Relaxed structures: P6/mmm LaZn5(0001) on P-3m1 CaI2(0001)

3 cells of LaZn5(0001) on 4 of CaI2(0001), with [01-10] along [11-20]; the film is strained by −4.5% and −4.5% in the plane and +3.9% along its normal. The learned potential PET-MAD placed the film on the substrate, for up to three pairs of terminations. DFT then relaxed up to 6 Å on each side of the interface, with the rest of the substrate held and the rest of the film rigid, and the same atoms of each slab alone.

The interface (12 Ca, 24 I, 9 La and 45 Zn atoms), relaxed in r2SCAN+rVV10:
90
Lattice="8.9453 0 0 -4.4726 7.7468 0 0 0 46.08" pbc="T T F"
I 2.234 1.289 7.102
I 6.707 1.289 7.102
I -0.002 5.162 7.102
I 4.471 5.162 7.102
Ca 2.233 3.868 8.868
Ca 6.705 3.868 8.868
Ca -0.004 7.742 8.868
Ca 4.469 7.742 8.868
I -0.001 2.583 10.646
I 4.472 2.583 10.646
I -2.237 6.456 10.646
I 2.236 6.456 10.646
I 2.236 1.291 14.11
I 6.709 1.291 14.11
I 0 5.165 14.11
I 4.473 5.165 14.11
Ca 0 0 15.889
Ca 4.473 0 15.889
Ca -2.236 3.873 15.889
Ca 2.236 3.873 15.889
I 0 2.582 17.668
I 4.473 2.582 17.668
I -2.236 6.456 17.668
I 2.236 6.456 17.668
I 2.251 1.267 20.999
I 6.672 1.25 20.997
I -0.023 5.179 20.997
I 4.457 5.15 20.977
Ca 6.677 3.831 22.728
Ca 2.206 3.884 22.731
Ca -4.46 7.73 22.733
Ca -0.016 7.73 22.805
I -0.017 2.568 24.452
I 4.38 2.587 24.539
I -2.234 6.361 24.539
I 2.276 6.493 24.543
Zn 1.448 0.016 28.067
Zn -0.013 2.561 28.104
La 3.008 2.554 28.056
Zn 5.999 2.552 28.069
Zn 1.448 5.094 28.074
Zn 4.453 5.143 28.056
La -1.531 5.172 28.055
Zn -0.01 7.719 28.051
La 2.95 7.691 28.066
Zn 0.731 1.262 30.281
Zn 5.206 1.262 30.268
Zn 7.436 2.554 30.282
Zn 0.73 3.849 30.292
Zn 5.204 3.848 30.257
Zn 2.968 5.137 30.262
Zn 0.728 6.431 30.261
Zn 5.199 6.431 30.269
Zn -1.506 7.722 30.256
La 2.968 2.555 32.397
La -1.508 5.139 32.398
La 2.966 7.719 32.407
Zn -0.013 2.561 32.463
Zn 5.944 2.554 32.459
Zn 1.472 5.133 32.459
Zn 4.459 5.14 32.456
Zn -2.997 7.717 32.459
Zn -0.016 7.723 32.456
Zn 0.731 1.265 34.623
Zn 5.204 1.263 34.623
Zn 7.438 2.557 34.624
Zn 0.731 3.845 34.623
Zn 5.203 3.848 34.623
Zn 2.965 5.139 34.624
Zn 0.731 6.43 34.623
Zn 5.204 6.427 34.623
Zn -1.507 7.721 34.624
Zn -0.018 2.555 36.77
La 2.965 2.555 36.788
Zn 5.945 2.556 36.768
La -1.508 5.138 36.788
Zn 1.472 5.138 36.768
Zn 4.455 5.137 36.77
Zn -3.001 7.721 36.768
Zn -0.018 7.719 36.77
La 2.965 7.72 36.788
Zn 0.729 1.266 39.045
Zn 5.199 1.264 39.042
Zn 7.435 2.557 39.043
Zn 0.726 3.846 39.042
Zn 5.202 3.848 39.045
Zn 2.962 5.139 39.043
Zn 0.729 6.43 39.045
Zn 5.199 6.428 39.042
Zn -1.51 7.721 39.043

The strained slab of P6/mmm LaZn5(0001) alone (9 La and 45 Zn atoms), relaxed in r2SCAN+rVV10:
54
Lattice="8.9453 0 0 -4.4726 7.7468 0 0 0 24" pbc="T T F"
Zn -0.018 2.553 6.48
La 2.964 2.553 6.528
Zn 5.946 2.553 6.48
La -1.509 5.135 6.528
Zn 1.473 5.135 6.48
Zn 4.455 5.135 6.48
Zn -2.999 7.717 6.48
Zn -0.017 7.717 6.48
La 2.964 7.717 6.528
Zn 0.728 1.261 8.694
Zn 5.2 1.261 8.704
Zn 7.437 2.553 8.694
Zn 0.728 3.844 8.704
Zn 5.2 3.844 8.694
Zn 2.964 5.135 8.694
Zn 0.728 6.426 8.694
Zn 5.2 6.426 8.704
Zn -1.509 7.717 8.694
La 2.964 2.552 10.839
La -1.509 5.135 10.839
La 2.964 7.717 10.839
Zn 5.943 2.548 10.886
Zn -0.016 2.556 10.886
Zn 1.471 5.13 10.886
Zn 4.457 5.139 10.886
Zn -3.002 7.713 10.886
Zn -0.016 7.721 10.886
Zn 0.728 1.262 13.05
Zn 5.202 1.259 13.05
Zn 0.729 3.841 13.05
Zn 5.201 3.844 13.05
Zn 0.729 6.426 13.05
Zn 5.201 6.424 13.05
Zn 7.436 2.553 13.051
Zn 2.963 5.135 13.051
Zn -1.509 7.718 13.051
Zn -0.02 2.551 15.197
La 2.962 2.551 15.215
Zn 5.942 2.552 15.196
La -1.51 5.134 15.215
Zn 1.47 5.135 15.196
Zn 4.452 5.133 15.197
Zn -3.003 7.717 15.196
Zn -0.02 7.715 15.197
La 2.962 7.716 15.215
Zn 0.727 1.262 17.472
Zn 5.197 1.26 17.469
Zn 7.433 2.553 17.47
Zn 0.724 3.843 17.469
Zn 5.2 3.844 17.472
Zn 2.96 5.135 17.47
Zn 0.727 6.427 17.472
Zn 5.197 6.425 17.469
Zn -1.512 7.718 17.47

The interface (12 Ca, 24 I, 9 La and 45 Zn atoms), relaxed in r2SCAN+rVV10:
90
Lattice="8.9453 0 0 -4.4726 7.7468 0 0 0 46.08" pbc="T T F"
I 2.234 1.289 7.072
I 6.707 1.289 7.072
I -0.002 5.162 7.072
I 4.471 5.162 7.072
Ca 2.233 3.868 8.838
Ca 6.705 3.868 8.838
Ca -0.004 7.742 8.838
Ca 4.469 7.742 8.838
I -0.001 2.583 10.615
I 4.472 2.583 10.615
I -2.237 6.456 10.615
I 2.236 6.456 10.615
I 2.236 1.291 14.08
I 6.709 1.291 14.08
I 0 5.165 14.08
I 4.473 5.165 14.08
Ca 0 0 15.859
Ca 4.473 0 15.859
Ca -2.236 3.873 15.859
Ca 2.236 3.873 15.859
I 0 2.582 17.638
I 4.473 2.582 17.638
I -2.236 6.456 17.638
I 2.236 6.456 17.638
I 2.235 1.287 21.013
I 6.714 1.286 21.016
I 0.003 5.155 21.014
I 4.473 5.159 21.033
Ca 0.003 0.006 22.786
Ca -2.224 3.861 22.786
Ca 2.227 3.86 22.786
Ca 0.001 7.74 22.769
I 4.474 2.57 24.537
I -2.23 6.452 24.538
I 2.235 6.451 24.545
I 0.002 2.575 24.575
Zn 2.251 6.427 28.015
Zn 2.242 1.268 28.06
Zn 6.738 1.273 28.109
Zn 4.486 2.552 28.073
Zn -2.216 3.841 28.057
Zn 2.233 3.834 28.11
Zn 0.012 5.117 28.109
Zn -2.221 6.428 28.073
Zn -4.458 7.738 28.11
La 0.015 2.554 30.321
La 4.484 5.138 30.268
La 0.017 7.717 30.271
Zn 2.992 2.553 30.377
Zn 5.983 2.555 30.376
Zn -1.475 5.132 30.377
Zn 1.499 5.126 30.375
Zn -2.968 7.723 30.376
Zn 3.002 7.73 30.375
Zn 6.721 1.263 32.545
Zn 4.487 2.554 32.529
Zn 2.254 3.846 32.545
Zn 0.014 5.139 32.545
Zn -2.221 6.428 32.529
Zn 2.251 6.428 32.534
Zn 4.488 7.716 32.545
Zn 2.251 1.263 32.551
Zn 6.723 3.846 32.55
La 0.015 2.555 34.717
Zn 2.996 2.555 34.72
Zn 5.978 2.553 34.719
Zn -1.477 5.137 34.72
Zn 1.505 5.135 34.719
La 4.488 5.137 34.717
Zn -2.967 7.717 34.719
La 0.015 7.719 34.717
Zn 2.996 7.719 34.72
Zn 2.246 1.267 36.888
Zn 6.721 1.266 36.889
Zn 4.486 2.552 36.889
Zn 2.249 3.848 36.889
Zn 6.718 3.849 36.888
Zn 0.014 5.135 36.889
Zn -2.224 6.431 36.889
Zn 2.246 6.432 36.888
Zn 4.486 7.717 36.889
La 0.017 2.557 39.081
Zn 3.002 2.557 39.051
Zn 5.979 2.557 39.055
Zn -1.471 5.139 39.051
Zn 1.507 5.14 39.055
La 4.49 5.139 39.081
Zn -2.966 7.722 39.055
La 0.017 7.721 39.081
Zn 3.002 7.721 39.051

The strained slab of P6/mmm LaZn5(0001) alone (9 La and 45 Zn atoms), relaxed in r2SCAN+rVV10:
54
Lattice="8.9453 0 0 -4.4726 7.7468 0 0 0 24" pbc="T T F"
Zn 2.249 1.263 6.471
Zn 6.722 1.262 6.489
Zn 4.486 2.554 6.489
Zn 2.25 3.845 6.489
Zn 6.722 3.845 6.47
Zn 0.013 5.137 6.489
Zn -2.223 6.427 6.49
Zn 2.249 6.428 6.472
Zn 4.486 7.718 6.489
La 0.015 2.554 8.744
La 4.488 5.136 8.745
La 0.016 7.718 8.745
Zn 2.998 2.555 8.766
Zn 5.978 2.553 8.765
Zn -1.475 5.137 8.766
Zn 1.506 5.135 8.765
Zn -2.967 7.718 8.765
Zn 2.998 7.72 8.766
Zn 2.251 1.263 10.947
Zn 6.725 1.263 10.938
Zn 4.488 2.553 10.938
Zn 2.252 3.845 10.938
Zn 6.725 3.845 10.947
Zn 0.016 5.136 10.938
Zn -2.22 6.427 10.938
Zn 2.251 6.427 10.947
Zn 4.488 7.718 10.938
La 0.017 2.554 13.11
Zn 2.997 2.554 13.113
Zn 5.979 2.552 13.112
Zn -1.475 5.136 13.113
Zn 1.507 5.134 13.112
La 4.489 5.136 13.11
Zn -2.966 7.716 13.112
La 0.017 7.718 13.11
Zn 2.997 7.718 13.113
Zn 2.247 1.266 15.281
Zn 6.723 1.265 15.282
Zn 4.488 2.551 15.282
Zn 2.25 3.847 15.282
Zn 6.72 3.849 15.281
Zn 0.015 5.133 15.282
Zn -2.222 6.429 15.282
Zn 2.247 6.431 15.281
Zn 4.487 7.716 15.282
Zn 3.003 2.555 17.445
Zn 5.981 2.556 17.448
Zn -1.469 5.138 17.445
Zn 1.508 5.139 17.448
Zn -2.965 7.721 17.448
Zn 3.003 7.72 17.445
La 0.019 2.556 17.474
La 4.491 5.138 17.474
La 0.019 7.72 17.474
